Relaxed crystal structures

Sc2Ti2ON2 (R-3m), relaxed in r2SCAN:
{"group": "R-3m", "cell": {"a": 3.077, "c": 29.922}, "sites": [["Sc", "6c", 0, 0, 0.2867], ["Ti", "6c", 0, 0, 0.127], ["O", "3a", 0, 0, 0], ["N", "6c", 0, 0, 0.4207]]}

Sc2Ti2N3 (R-3m), relaxed in LDA:
{"group": "R-3m", "cell": {"a": 3.047, "c": 29.413}, "sites": [["Sc", "6c", 0, 0, 0.2904], ["Ti", "6c", 0, 0, 0.126], ["N", "3a", 0, 0, 0], ["N", "6c", 0, 0, 0.4233]]}

Sc4Ti3N5 (P63/mmc), relaxed in r2SCAN:
{"group": "P6_3/mmc", "cell": {"a": 3.105, "c": 35.084}, "sites": [["Sc", "4f", "1/3", "2/3", 0.0372], ["Sc", "4e", 0, 0, 0.1114], ["Ti", "4f", "1/3", "2/3", 0.6828], ["Ti", "2b", 0, 0, 0.25], ["N", "2a", 0, 0, 0], ["N", "4f", "1/3", "2/3", 0.5749], ["N", "4f", "1/3", "2/3", 0.1506]]}

Hf2Ti2N3 (R-3m), relaxed in r2SCAN:
{"group": "R-3m", "cell": {"a": 3.122, "c": 29.959}, "sites": [["Hf", "6c", 0, 0, 0.2877], ["Ti", "6c", 0, 0, 0.1269], ["N", "3a", 0, 0, 0], ["N", "6c", 0, 0, 0.4218]]}

Lu2Ti2N3 (R-3m), relaxed in r2SCAN:
{"group": "R-3m", "cell": {"a": 3.188, "c": 30.763}, "sites": [["Lu", "6c", 0, 0, 0.2889], ["Ti", "6c", 0, 0, 0.1272], ["N", "3a", 0, 0, 0], ["N", "6c", 0, 0, 0.4258]]}

Sc5Ti4N7 (P-3m1), relaxed in r2SCAN:
{"group": "P-3m1", "cell": {"a": 3.114, "c": 22.608}, "sites": [["Sc", "1a", 0, 0, 0], ["Sc", "2d", "1/3", "2/3", 0.8846], ["Sc", "2d", "1/3", "2/3", 0.2301], ["Ti", "2c", 0, 0, 0.3398], ["Ti", "2d", "1/3", "2/3", 0.5479], ["N", "2d", "1/3", "2/3", 0.058], ["N", "2c", 0, 0, 0.1743], ["N", "2d", "1/3", "2/3", 0.7079], ["N", "1b", 0, 0, 0.5]]}

Sc5Ti4N7 (Cm), relaxed in r2SCAN:
{"group": "Cm", "cell": {"a": 10.377, "b": 3.13, "c": 12.691, "beta": 113.32}, "sites": [["Sc", "2a", 0.3905, 0, 0.0565], ["Sc", "2a", 0.173, 0, 0.1733], ["Sc", "2a", 0.9531, 0, 0.2863], ["Sc", "2a", 0.8296, 0, 0.8274], ["Sc", "2a", 0.6085, 0, 0.9424], ["Ti", "2a", 0.7457, 0, 0.3982], ["Ti", "2a", 0.4972, 0, 0.5051], ["Ti", "2a", 0.2543, 0, 0.609], ["Ti", "2a", 0.055, 0, 0.7206], ["N", "2a", 0.0011, 0, 0.0013], ["N", "2a", 0.7857, 0, 0.1179], ["N", "2a", 0.5733, 0, 0.2424], ["N", "2a", 0.3423, 0, 0.3481], ["N", "2a", 0.6554, 0, 0.662], ["N", "2a", 0.4352, 0, 0.7615], ["N", "2a", 0.2142, 0, 0.8812]]}
